Relaxed crystal structures

NaCa2ScO4 (Cmmm), relaxed in r2SCAN:
{"group": "Cmmm", "cell": {"a": 9.348, "b": 6.689, "c": 3.269}, "sites": [["Sc", "2a", 0, 0, 0], ["Na", "2b", 0.5, 0, 0], ["Ca", "4f", 0.25, 0.25, 0.5], ["O", "4g", 0.2294, 0, 0], ["O", "4j", 0, 0.2152, 0.5]]}

NaCa2ScO4 (I4/mmm), relaxed in r2SCAN:
{"group": "I4/mmm", "cell": {"a": 4.599, "c": 9.556}, "sites": [["Sc", "2a", 0, 0, 0], ["Na", "2b", 0, 0, 0.5], ["Ca", "4d", 0, 0.5, 0.25], ["O", "4c", 0, 0.5, 0], ["O", "4e", 0, 0, 0.2161]]}

CaZnO2 (R-3m), relaxed in r2SCAN:
{"group": "R-3m", "cell": {"a": 3.549, "c": 17.498}, "sites": [["Zn", "3a", 0, 0, 0], ["Ca", "3b", 0, 0, 0.5], ["O", "6c", 0, 0, 0.0995]]}

Li2Ca8O9 (P-3m1), relaxed in r2SCAN:
{"group": "P-3m1", "cell": {"a": 3.38, "c": 74.343}, "sites": [["O", "1a", 0, 0, 0], ["Ca", "2d", "1/3", "2/3", 0.0186], ["O", "2d", "1/3", "2/3", 0.9627], ["Ca", "2c", 0, 0, 0.0559], ["O", "2d", "1/3", "2/3", 0.0746], ["Ca", "2d", "1/3", "2/3", 0.9068], ["O", "2c", 0, 0, 0.1119], ["Ca", "2d", "1/3", "2/3", 0.1305], ["O", "2d", "1/3", "2/3", 0.8508], ["Ca", "2c", 0, 0, 0.1678], ["O", "2d", "1/3", "2/3", 0.1865], ["Ca", "2d", "1/3", "2/3", 0.7949], ["O", "2c", 0, 0, 0.2238], ["Ca", "2d", "1/3", "2/3", 0.2424], ["O", "2d", "1/3", "2/3", 0.7389], ["Ca", "2c", 0, 0, 0.2797], ["O", "2d", "1/3", "2/3", 0.2984], ["Ca", "2d", "1/3", "2/3", 0.683], ["O", "2c", 0, 0, 0.3357], ["Ca", "2d", "1/3", "2/3", 0.3543], ["O", "2d", "1/3", "2/3", 0.627], ["Ca", "2c", 0, 0, 0.3917], ["O", "2d", "1/3", "2/3", 0.4103], ["Ca", "2d", "1/3", "2/3", 0.571], ["O", "2c", 0, 0, 0.4475], ["O", "2d", "1/3", "2/3", 0.4826], ["Li", "2c", 0, 0, 0.4738], ["Li", "2d", "1/3", "2/3", 0.4567], ["Li", "2d", "1/3", "2/3", 0.5087]]}

Li2Ca8O9 (R-3m), relaxed in r2SCAN:
{"group": "R-3m", "cell": {"a": 3.38, "c": 74.385}, "sites": [["O", "3a", 0, 0, 0], ["Ca", "6c", 0, 0, 0.352], ["O", "6c", 0, 0, 0.296], ["Ca", "6c", 0, 0, 0.0559], ["O", "6c", 0, 0, 0.4079], ["Ca", "6c", 0, 0, 0.2401], ["O", "6c", 0, 0, 0.1118], ["Ca", "6c", 0, 0, 0.4638], ["O", "6c", 0, 0, 0.1843], ["Li", "6c", 0, 0, 0.1583]]}
